Relaxed structures from a DFT study of the asymmetric 52.2° grain boundary (3 -4 0)/(2 -11 10) (Σ75) in fcc Ir

They can include metastable forms and reference structures, such as a clean host or a free molecule. Learned potentials proposed many of the starting structures, and made any amorphous part.

A form of the boundary (Ir245), relaxed in r2SCAN:
245
Lattice="9.8028 0 0.0034 2.2622 11.3109 0.0049 1.8351 -2.8405 32.0922" pbc="T T T"
Ir 3.581 0.261 0.165
Ir 4.343 4.038 0.21
Ir 5.089 7.802 0.192
Ir 0.938 0.794 0.562
Ir 1.696 4.563 0.573
Ir 2.456 8.335 0.602
Ir 9.606 8.853 0.939
Ir 8.112 1.324 0.976
Ir 8.865 5.098 0.966
Ir 5.47 1.85 1.345
Ir 6.225 5.618 1.347
Ir 6.972 9.387 1.345
Ir 2.828 2.375 1.733
Ir 3.581 6.14 1.735
Ir 4.341 9.923 1.714
Ir 9.991 2.907 2.096
Ir 10.751 6.678 2.118
Ir 11.495 10.443 2.122
Ir 7.352 3.43 2.498
Ir 8.106 7.212 2.5
Ir 8.854 10.969 2.505
Ir 3.957 0.2 2.881
Ir 4.714 3.966 2.886
Ir 5.463 7.715 2.872
Ir 1.316 0.711 3.242
Ir 2.068 4.495 3.272
Ir 2.831 8.257 3.266
Ir 9.241 5.013 3.639
Ir 9.994 8.798 3.643
Ir 8.475 1.242 3.655
Ir 5.832 1.784 4.04
Ir 6.598 5.543 4.027
Ir 7.338 9.305 4.041
Ir 3.207 2.299 4.419
Ir 4.713 9.836 4.385
Ir 3.954 6.058 4.467
Ir 10.355 2.816 4.775
Ir 11.134 6.606 4.811
Ir 11.866 10.364 4.834
Ir 6.959 -0.423 5.187
Ir 7.77 3.386 5.209
Ir 8.476 7.138 5.186
Ir 4.354 0.159 5.585
Ir 5.102 3.878 5.574
Ir 5.816 7.635 5.573
Ir 1.691 0.601 5.885
Ir 2.463 4.375 5.955
Ir 3.201 8.193 5.976
Ir 10.336 8.726 6.294
Ir 8.868 1.143 6.385
Ir 9.604 4.988 6.362
Ir 6.33 1.745 6.658
Ir 6.992 5.453 6.698
Ir 7.702 9.247 6.723
Ir 5.075 9.711 7.04
Ir 4.233 5.953 7.164
Ir 10.824 2.615 7.341
Ir 3.802 2.484 7.455
Ir 11.457 6.62 7.523
Ir 12.317 10.309 7.557
Ir 8.158 3.34 7.89
Ir 8.758 7.18 7.858
Ir 5.043 0.071 8.151
Ir 6.051 7.495 8.24
Ir 2.402 0.536 8.416
Ir 7.747 0.03 8.563
Ir 2.24 4.397 8.606
Ir 10.708 8.697 8.815
Ir 5.886 4.988 9.015
Ir 6.113 2.285 9.191
Ir 9.72 5.562 9.501
Ir 5.784 9.693 9.526
Ir 8.348 9.404 9.643
Ir 10.014 2.98 9.734
Ir 3.74 6.337 9.79
Ir 10.223 0.326 9.9
Ir 3.222 8.955 9.956
Ir 3.99 3.468 10.165
Ir 4.217 0.842 10.428
Ir 7.398 6.815 10.419
Ir 7.744 4.041 10.598
Ir 8.061 1.413 10.833
Ir 11.135 7.292 11.02
Ir 10.647 10.081 10.955
Ir 11.557 4.647 11.186
Ir 2.03 1.936 11.354
Ir 5.114 7.932 11.513
Ir 2.342 -0.718 11.552
Ir 5.48 5.226 11.624
Ir 6.137 -0.238 11.922
Ir 5.82 2.48 11.857
Ir 9.237 5.748 12.14
Ir 8.819 8.421 12.053
Ir 9.609 3.064 12.369
Ir 9.924 0.377 12.526
Ir 2.767 8.99 12.599
Ir 3.213 6.304 12.671
Ir 3.591 3.616 12.847
Ir 3.945 0.91 13.03
Ir 6.564 9.551 13.11
Ir 6.964 6.857 13.161
Ir 7.316 4.173 13.335
Ir 7.706 1.484 13.508
Ir 10.33 10.088 13.649
Ir 10.71 7.393 13.697
Ir 11.118 4.723 13.864
Ir 1.673 2.033 14.035
Ir 2.046 -0.658 14.165
Ir 4.698 7.961 14.204
Ir 5.071 5.278 14.364
Ir 5.448 2.586 14.537
Ir 5.827 -0.106 14.651
Ir 8.454 8.509 14.753
Ir 8.844 5.818 14.869
Ir 9.204 3.137 15.035
Ir 9.587 0.453 15.2
Ir 12.237 9.058 15.263
Ir 2.806 6.376 15.388
Ir 3.189 3.695 15.535
Ir 3.562 1.006 15.703
Ir 6.204 9.619 15.788
Ir 6.578 6.924 15.885
Ir 6.956 4.241 16.046
Ir 7.333 1.558 16.207
Ir 7.707 -1.137 16.304
Ir 10.35 7.476 16.389
Ir 10.722 4.787 16.558
Ir 11.105 2.107 16.704
Ir 1.674 -0.576 16.83
Ir 4.324 8.029 16.893
Ir 4.707 5.345 17.057
Ir 5.068 2.665 17.224
Ir 5.457 -0.026 17.339
Ir 8.084 8.588 17.442
Ir 8.463 5.896 17.555
Ir 8.841 3.204 17.729
Ir 9.214 0.521 17.889
Ir 11.865 9.14 17.928
Ir 12.239 6.449 18.058
Ir 2.793 3.759 18.228
Ir 3.581 -1.606 18.444
Ir 3.201 1.089 18.396
Ir 6.205 6.999 18.585
Ir 6.596 4.309 18.758
Ir 6.948 1.625 18.932
Ir 7.347 -1.069 18.983
Ir 9.967 7.573 19.063
Ir 10.32 4.866 19.246
Ir 10.698 2.178 19.422
Ir 11.145 -0.508 19.493
Ir 3.988 8.105 19.566
Ir 4.302 5.418 19.724
Ir 5.092 0.061 20.04
Ir 4.675 2.734 19.953
Ir 8.092 6.002 20.236
Ir 7.774 8.72 20.171
Ir 8.431 3.257 20.468
Ir 11.569 9.2 20.541
Ir 8.797 0.55 20.58
Ir 11.881 6.546 20.739
Ir 2.354 3.835 20.906
Ir 3.265 -1.598 21.138
Ir 2.777 1.19 21.072
Ir 5.851 7.069 21.26
Ir 6.167 4.441 21.495
Ir 6.513 1.667 21.673
Ir 9.694 7.64 21.665
Ir 9.922 5.014 21.927
Ir 10.689 -0.473 22.137
Ir 3.689 8.157 22.193
Ir 10.171 2.145 22.303
Ir 3.897 5.503 22.359
Ir 5.563 -0.922 22.45
Ir 8.127 -1.211 22.566
Ir 4.191 2.92 22.591
Ir 7.798 6.197 22.902
Ir 8.025 3.494 23.078
Ir 3.203 -0.215 23.277
Ir 11.671 4.085 23.487
Ir 6.165 8.452 23.53
Ir 11.51 7.947 23.677
Ir 7.86 0.987 23.852
Ir 8.868 8.411 23.941
Ir 5.153 1.302 24.234
Ir 5.753 5.142 24.202
Ir 1.594 -1.827 24.536
Ir 2.454 1.862 24.57
Ir 10.11 5.999 24.638
Ir 3.087 5.868 24.752
Ir 9.679 2.53 24.929
Ir 8.836 -1.228 25.053
Ir 6.209 -0.764 25.369
Ir 6.919 3.029 25.395
Ir 7.581 6.737 25.434
Ir 4.307 3.494 25.73
Ir 5.043 7.339 25.708
Ir 3.575 -0.244 25.798
Ir 10.71 0.289 26.116
Ir 11.449 4.107 26.138
Ir 12.22 7.881 26.207
Ir 8.095 0.847 26.52
Ir 8.809 4.605 26.519
Ir 9.557 8.323 26.507
Ir 5.435 1.344 26.907
Ir 6.141 5.096 26.884
Ir 6.952 8.905 26.906
Ir 2.045 -1.882 27.259
Ir 2.778 1.876 27.282
Ir 3.556 5.666 27.317
Ir 9.957 2.424 27.626
Ir 9.198 -1.354 27.708
Ir 10.704 6.183 27.673
Ir 6.573 -0.822 28.052
Ir 7.313 2.939 28.066
Ir 8.079 6.698 28.053
Ir 3.918 -0.316 28.45
Ir 5.437 7.24 28.438
Ir 4.67 3.47 28.454
Ir 11.08 0.225 28.827
Ir 11.843 3.987 28.82
Ir 12.596 7.771 28.851
Ir 8.449 0.767 29.22
Ir 9.197 4.516 29.206
Ir 9.954 8.283 29.212
Ir 5.057 -2.486 29.587
Ir 5.805 1.27 29.593
Ir 6.559 5.052 29.595
Ir 2.416 -1.961 29.971
Ir 3.16 1.804 29.974
Ir 3.92 5.575 29.997
Ir 9.571 -1.441 30.379
Ir 10.33 2.342 30.358
Ir 11.083 6.107 30.359
Ir 6.94 -0.905 30.748
Ir 7.686 2.864 30.746
Ir 8.441 6.632 30.748
Ir 5.046 3.384 31.127
Ir 5.8 7.158 31.116
Ir 4.305 -0.371 31.154
Ir 11.455 0.147 31.49
Ir 12.215 3.919 31.519
Ir 12.973 7.688 31.531
Ir 8.823 0.68 31.901
Ir 9.568 4.444 31.883
Ir 10.331 8.221 31.928

A form of the boundary (Ir241), relaxed in r2SCAN:
241
Lattice="9.8028 0 0.0084 2.2622 11.3109 -0.0002 3.8716 0.9386 31.5741" pbc="T T T"
Ir 8.484 0.26 0.173
Ir 9.237 4.034 0.209
Ir 9.996 7.806 0.192
Ir 5.846 0.789 0.578
Ir 6.602 4.566 0.582
Ir 7.348 8.334 0.579
Ir 3.957 5.075 0.94
Ir 3.198 1.324 0.961
Ir 4.721 8.871 0.951
Ir 1.319 5.62 1.335
Ir 2.078 9.385 1.316
Ir 0.554 1.851 1.377
Ir 8.484 6.158 1.733
Ir 9.222 9.918 1.714
Ir 7.736 2.361 1.751
Ir 5.094 2.899 2.09
Ir 5.836 6.665 2.108
Ir 6.597 10.459 2.114
Ir 2.445 3.414 2.505
Ir 3.208 7.197 2.455
Ir 3.964 10.986 2.534
Ir 8.838 0.156 2.861
Ir 9.612 3.981 2.885
Ir 10.366 7.755 2.884
Ir 6.217 0.732 3.305
Ir 6.979 4.481 3.255
Ir 7.712 8.26 3.265
Ir 4.34 5.019 3.608
Ir 5.101 8.792 3.629
Ir 3.563 1.249 3.674
Ir 1.712 5.581 4.012
Ir 2.478 9.27 3.987
Ir 0.949 1.729 4.121
Ir 8.856 6.131 4.408
Ir 9.554 9.828 4.447
Ir 8.11 2.285 4.516
Ir 5.465 2.842 4.784
Ir 6.25 6.598 4.795
Ir 6.994 10.349 4.773
Ir 2.809 3.404 5.111
Ir 3.617 7.091 5.139
Ir 4.393 10.937 5.336
Ir 10.046 4.01 5.514
Ir 11.469 11.198 5.456
Ir 10.757 7.657 5.579
Ir 7.387 4.488 5.892
Ir 6.346 0.719 5.974
Ir 4.719 4.879 6.293
Ir 8.261 8.299 6.346
Ir 5.566 8.658 6.272
Ir 2.896 9.153 6.603
Ir 9.875 1.847 6.728
Ir 2.139 5.494 6.723
Ir 9.285 5.971 7.009
Ir 3.955 2.381 7.109
Ir 6.444 11.006 7.222
Ir 6.612 6.441 7.576
Ir 7.616 2.805 7.69
Ir 4.061 6.977 7.737
Ir 10.3 11.514 7.799
Ir 10.505 8.859 7.888
Ir 1.993 0.789 8.135
Ir 11.431 3.433 8.138
Ir 4.595 9.474 8.521
Ir 5.393 4.052 8.631
Ir 5.748 1.295 8.723
Ir 8.328 9.946 8.815
Ir 8.669 7.343 9.054
Ir 9.134 4.539 9.15
Ir 9.533 1.887 9.279
Ir 12.13 10.485 9.375
Ir 3.051 5.23 9.535
Ir 12.437 7.868 9.605
Ir 3.495 2.462 9.723
Ir 6.12 11.064 9.92
Ir 6.436 8.346 10.01
Ir 6.838 5.704 10.135
Ir 7.231 3.01 10.275
Ir 9.887 11.599 10.435
Ir 10.595 6.258 10.636
Ir 10.219 8.924 10.551
Ir 11.009 3.572 10.76
Ir 1.588 0.867 10.91
Ir 4.232 9.481 11.098
Ir 4.565 6.806 11.164
Ir 4.948 4.132 11.257
Ir 5.345 1.431 11.427
Ir 7.974 10.042 11.562
Ir 8.357 7.351 11.705
Ir 8.723 4.673 11.807
Ir 9.109 1.965 11.954
Ir 11.756 10.593 12.083
Ir 12.126 7.905 12.23
Ir 2.698 5.224 12.285
Ir 3.079 2.537 12.442
Ir 5.712 11.147 12.592
Ir 6.098 8.455 12.724
Ir 6.47 5.773 12.832
Ir 6.839 3.088 12.96
Ir 9.487 11.699 13.103
Ir 9.862 9.014 13.236
Ir 10.244 6.318 13.357
Ir 10.617 3.637 13.457
Ir 11.002 0.949 13.601
Ir 3.834 9.567 13.767
Ir 4.203 6.873 13.862
Ir 4.584 4.189 13.976
Ir 4.97 1.5 14.111
Ir 7.609 10.118 14.249
Ir 7.978 7.431 14.38
Ir 8.355 4.739 14.498
Ir 8.729 2.054 14.635
Ir 11.377 10.672 14.756
Ir 11.752 7.985 14.907
Ir 12.126 5.292 15.017
Ir 2.702 2.603 15.128
Ir 5.344 11.227 15.276
Ir 5.724 8.53 15.399
Ir 6.095 5.845 15.536
Ir 6.471 3.161 15.654
Ir 9.113 11.777 15.785
Ir 9.493 9.082 15.917
Ir 9.869 6.398 16.035
Ir 10.24 3.713 16.172
Ir 10.619 1.017 16.295
Ir 13.261 9.64 16.443
Ir 3.838 6.951 16.554
Ir 4.212 4.258 16.664
Ir 4.587 1.572 16.815
Ir 7.234 10.19 16.936
Ir 7.609 7.505 17.073
Ir 7.985 4.812 17.191
Ir 8.355 2.125 17.322
Ir 10.994 10.743 17.46
Ir 11.38 8.054 17.595
Ir 11.76 5.37 17.709
Ir 12.13 2.677 17.803
Ir 4.961 11.295 17.97
Ir 5.347 8.606 18.114
Ir 5.72 5.926 18.214
Ir 6.102 3.229 18.335
Ir 8.739 11.856 18.468
Ir 9.125 9.155 18.611
Ir 9.494 6.47 18.739
Ir 9.866 3.788 18.847
Ir 10.252 1.097 18.979
Ir 12.885 9.706 19.129
Ir 3.838 4.339 19.341
Ir 13.265 7.02 19.286
Ir 4.207 1.65 19.488
Ir 6.855 10.279 19.617
Ir 7.241 7.571 19.764
Ir 7.606 4.893 19.866
Ir 7.989 2.201 20.009
Ir 10.619 10.813 20.144
Ir 11.016 8.111 20.314
Ir 11.398 5.437 20.407
Ir 11.732 2.762 20.473
Ir 14.376 11.377 20.661
Ir 4.954 8.672 20.811
Ir 5.369 5.986 20.935
Ir 5.745 3.319 21.02
Ir 6.077 0.644 21.136
Ir 8.732 9.233 21.296
Ir 9.126 6.539 21.436
Ir 9.528 3.897 21.561
Ir 9.844 1.179 21.651
Ir 12.469 9.782 21.848
Ir 3.527 4.375 21.966
Ir 12.912 7.013 22.036
Ir 3.834 1.758 22.196
Ir 6.431 10.357 22.292
Ir 6.83 7.704 22.421
Ir 7.294 4.9 22.517
Ir 7.636 2.298 22.756
Ir 10.215 10.948 22.848
Ir 10.57 8.191 22.94
Ir 11.369 2.77 23.05
Ir 4.533 8.81 23.433
Ir 13.97 11.454 23.436
Ir 5.458 3.384 23.683
Ir 5.664 0.729 23.772
Ir 11.903 5.266 23.834
Ir 8.348 9.438 23.881
Ir 9.352 5.803 23.995
Ir 9.52 1.238 24.349
Ir 12.009 9.863 24.462
Ir 6.678 6.272 24.562
Ir 13.824 6.749 24.848
Ir 6.089 10.396 24.843
Ir 13.068 3.09 24.968
Ir 7.703 3.944 25.225
Ir 10.398 3.586 25.299
Ir 11.245 7.365 25.278
Ir 9.617 11.524 25.597
Ir 8.577 7.756 25.679
Ir 5.207 4.587 25.992
Ir 4.495 1.045 26.115
Ir 5.918 8.233 26.057
Ir 11.571 1.306 26.235
Ir 12.346 5.152 26.432
Ir 13.155 8.839 26.46
Ir 8.97 1.895 26.798
Ir 9.714 5.646 26.776
Ir 10.498 9.402 26.787
Ir 6.41 2.416 27.124
Ir 7.853 9.959 27.055
Ir 7.108 6.113 27.163
Ir 15.014 10.515 27.45
Ir 13.486 2.973 27.584
Ir 14.251 6.662 27.559
Ir 10.863 3.451 27.942
Ir 12.401 10.995 27.897
Ir 11.624 7.224 27.963
Ir 8.252 3.984 28.306
Ir 8.984 7.763 28.316
Ir 9.746 11.511 28.266
Ir 5.598 4.488 28.687
Ir 6.351 8.263 28.686
Ir 7.126 12.087 28.71
Ir 12 1.258 29.037
Ir 12.756 5.046 29.116
Ir 13.518 8.829 29.066
Ir 9.367 1.785 29.457
Ir 10.128 5.578 29.463
Ir 10.869 9.344 29.481
Ir 7.48 6.085 29.838
Ir 8.228 9.882 29.82
Ir 6.742 2.325 29.857
Ir 14.645 6.624 30.236
Ir 5.607 10.392 30.186
Ir 13.886 2.859 30.255
Ir 11.243 3.372 30.62
Ir 12.007 7.168 30.631
Ir 12.766 10.919 30.61
Ir 8.616 3.91 30.992
Ir 9.361 7.677 30.989
Ir 10.118 11.455 30.993
Ir 5.967 4.437 31.379
Ir 6.727 8.209 31.362
Ir 7.48 11.984 31.398

A form of the boundary (Ir239), relaxed in r2SCAN:
239
Lattice="9.8028 0 -0.0026 2.2622 11.3109 0.001 1.3088 3.4244 31.3778" pbc="T T T"
Ir 8.485 0.265 0.206
Ir 9.237 4.027 0.178
Ir 9.995 7.803 0.208
Ir 5.844 0.794 0.556
Ir 6.6 4.56 0.591
Ir 7.352 8.328 0.573
Ir 3.956 5.089 0.94
Ir 3.203 1.321 0.966
Ir 4.723 8.864 0.975
Ir 0.561 1.845 1.349
Ir 1.319 5.615 1.346
Ir 2.075 9.389 1.348
Ir 7.727 2.381 1.726
Ir 8.485 6.146 1.735
Ir 9.232 9.906 1.726
Ir 5.092 2.895 2.122
Ir 5.842 6.673 2.1
Ir 6.606 10.448 2.111
Ir 2.446 3.432 2.476
Ir 3.206 7.205 2.492
Ir 3.95 10.975 2.483
Ir 9.599 3.97 2.877
Ir 10.362 7.731 2.892
Ir 11.11 11.493 2.885
Ir 6.225 0.719 3.26
Ir 6.97 4.497 3.265
Ir 7.721 8.234 3.288
Ir 4.326 5.021 3.619
Ir 3.596 1.236 3.664
Ir 5.095 8.799 3.651
Ir 0.93 1.778 4.016
Ir 1.709 5.562 4.046
Ir 2.443 9.321 4.051
Ir 8.112 2.346 4.421
Ir 8.835 6.067 4.448
Ir 9.59 9.829 4.422
Ir 5.476 2.791 4.813
Ir 6.215 6.585 4.803
Ir 7 10.354 4.794
Ir 2.819 3.337 5.137
Ir 3.562 7.159 5.204
Ir 4.342 10.894 5.155
Ir 10.041 3.96 5.531
Ir 10.759 7.625 5.556
Ir 11.475 11.443 5.593
Ir 8.885 11.939 5.929
Ir 7.33 4.427 6.011
Ir 8.017 8.13 6.043
Ir 4.711 4.818 6.252
Ir 5.429 8.756 6.328
Ir 4.066 1.06 6.401
Ir 1.377 1.68 6.646
Ir 2.141 5.504 6.739
Ir 2.721 9.34 6.714
Ir 8.672 2.313 7.014
Ir 9.841 9.707 7.085
Ir 6.149 6.559 7.432
Ir 5.916 2.661 7.664
Ir 3.267 3.105 7.715
Ir 4.736 10.814 7.715
Ir 9.73 7.238 7.899
Ir 9.948 4.51 8.07
Ir 3.811 7.902 8.422
Ir 9.618 11.874 8.428
Ir 12.164 11.654 8.525
Ir 4.083 5.354 8.668
Ir 7.567 8.559 8.721
Ir 7.047 11.263 8.798
Ir 7.882 5.782 9.068
Ir 8.079 3.139 9.309
Ir 11.264 9.1 9.271
Ir 1.79 6.345 9.489
Ir 2.502 1.09 9.752
Ir 2.114 3.741 9.812
Ir 5.222 9.595 9.945
Ir 5.663 6.953 10.048
Ir 5.889 4.217 10.179
Ir 6.192 1.608 10.394
Ir 8.968 10.202 10.389
Ir 9.36 7.523 10.521
Ir 9.686 4.758 10.735
Ir 10.044 2.067 10.768
Ir 2.899 10.737 10.907
Ir 3.306 8.045 11.035
Ir 3.693 5.355 11.267
Ir 3.996 2.68 11.365
Ir 6.644 11.309 11.456
Ir 7.093 8.61 11.574
Ir 7.463 5.906 11.732
Ir 7.812 3.2 11.911
Ir 10.845 9.165 12.035
Ir 10.437 11.845 11.965
Ir 11.189 6.471 12.213
Ir 1.775 3.777 12.415
Ir 4.404 12.394 12.483
Ir 4.781 9.7 12.593
Ir 5.179 7.018 12.75
Ir 5.556 4.329 12.892
Ir 5.919 1.639 13.018
Ir 8.566 10.268 13.086
Ir 8.943 7.568 13.245
Ir 9.318 4.883 13.421
Ir 9.701 2.19 13.518
Ir 2.522 10.816 13.598
Ir 2.91 8.123 13.754
Ir 3.283 5.44 13.927
Ir 3.656 2.755 14.056
Ir 6.303 11.36 14.139
Ir 6.686 8.68 14.265
Ir 7.057 5.993 14.415
Ir 7.434 3.306 14.564
Ir 10.072 11.921 14.668
Ir 10.45 9.226 14.753
Ir 10.836 6.543 14.916
Ir 1.4 3.86 15.089
Ir 4.036 12.47 15.171
Ir 4.419 9.78 15.284
Ir 4.793 7.095 15.437
Ir 5.178 4.405 15.58
Ir 5.552 1.714 15.689
Ir 8.188 10.335 15.797
Ir 8.572 7.645 15.941
Ir 8.946 4.96 16.094
Ir 9.33 2.27 16.207
Ir 11.966 10.879 16.289
Ir 2.529 8.197 16.461
Ir 2.916 5.514 16.625
Ir 3.294 2.818 16.71
Ir 5.932 11.433 16.814
Ir 6.308 8.747 16.962
Ir 6.68 6.059 17.112
Ir 7.063 3.379 17.239
Ir 9.709 11.985 17.322
Ir 10.083 9.3 17.45
Ir 10.455 6.617 17.623
Ir 10.844 3.924 17.78
Ir 3.665 12.55 17.86
Ir 4.047 9.857 17.957
Ir 4.423 7.171 18.132
Ir 4.799 4.472 18.292
Ir 7.446 13.1 18.359
Ir 7.81 10.41 18.485
Ir 8.187 7.721 18.628
Ir 8.584 5.039 18.785
Ir 8.961 2.345 18.895
Ir 11.59 10.963 18.962
Ir 2.176 8.269 19.165
Ir 2.52 5.575 19.343
Ir 2.928 2.894 19.412
Ir 5.554 11.54 19.467
Ir 5.903 8.834 19.645
Ir 6.273 6.129 19.804
Ir 6.721 3.43 19.922
Ir 9.37 12.06 20.012
Ir 9.672 9.385 20.11
Ir 10.059 6.694 20.343
Ir 10.467 4.002 20.471
Ir 3.68 9.981 20.643
Ir 3.321 12.672 20.609
Ir 4.005 7.216 20.856
Ir 4.398 4.537 20.988
Ir 7.173 13.132 20.984
Ir 7.476 10.523 21.199
Ir 7.703 7.787 21.33
Ir 8.143 5.145 21.432
Ir 11.252 10.999 21.565
Ir 10.863 13.649 21.625
Ir 11.576 8.395 21.889
Ir 2.102 5.639 22.107
Ir 5.287 11.601 22.068
Ir 5.483 8.958 22.309
Ir 6.319 3.477 22.58
Ir 5.799 6.181 22.656
Ir 9.283 9.386 22.709
Ir 1.201 3.086 22.853
Ir 3.747 2.865 22.95
Ir 9.555 6.837 22.956
Ir 3.418 10.23 23.308
Ir 3.635 7.501 23.479
Ir 8.63 3.925 23.662
Ir 10.098 11.635 23.663
Ir 7.449 12.079 23.714
Ir 7.217 8.18 23.946
Ir 3.525 5.033 24.293
Ir 4.694 12.427 24.364
Ir 11.225 9.235 24.639
Ir 10.644 5.4 24.663
Ir 11.988 13.06 24.732
Ir 7.936 5.984 25.049
Ir 9.3 13.68 24.976
Ir 8.655 9.922 25.126
Ir 5.349 6.61 25.335
Ir 4.48 2.801 25.448
Ir 6.036 10.312 25.367
Ir 1.891 3.297 25.785
Ir 2.606 7.115 25.822
Ir 3.324 10.779 25.846
Ir 9.024 3.846 26.223
Ir 9.803 7.581 26.174
Ir 10.546 11.402 26.241
Ir 6.366 4.386 26.584
Ir 7.151 8.155 26.574
Ir 7.889 11.949 26.565
Ir 4.531 8.672 26.93
Ir 3.776 4.911 26.956
Ir 5.253 12.393 26.957
Ir 10.923 5.418 27.327
Ir 11.657 9.178 27.332
Ir 12.435 12.961 27.361
Ir 8.27 5.941 27.726
Ir 9.769 13.504 27.714
Ir 9.039 9.719 27.758
Ir 5.645 6.506 28.089
Ir 6.396 10.243 28.112
Ir 7.141 14.02 28.117
Ir 2.255 3.247 28.493
Ir 3.003 7.009 28.485
Ir 3.766 10.77 28.501
Ir 9.416 3.764 28.894
Ir 10.159 7.535 28.885
Ir 10.919 11.307 28.902
Ir 6.759 4.292 29.267
Ir 7.523 8.067 29.278
Ir 8.274 11.845 29.256
Ir 4.88 8.594 29.642
Ir 4.134 4.834 29.652
Ir 5.638 12.358 29.651
Ir 11.291 5.351 30.03
Ir 12.046 9.124 30.032
Ir 12.804 12.894 30.029
Ir 8.643 5.876 30.403
Ir 9.409 9.651 30.437
Ir 10.162 13.419 30.412
Ir 6.013 6.412 30.805
Ir 6.766 10.179 30.786
Ir 7.521 13.946 30.821
Ir 3.371 6.937 31.17
Ir 4.129 10.713 31.2
Ir 4.881 14.475 31.172
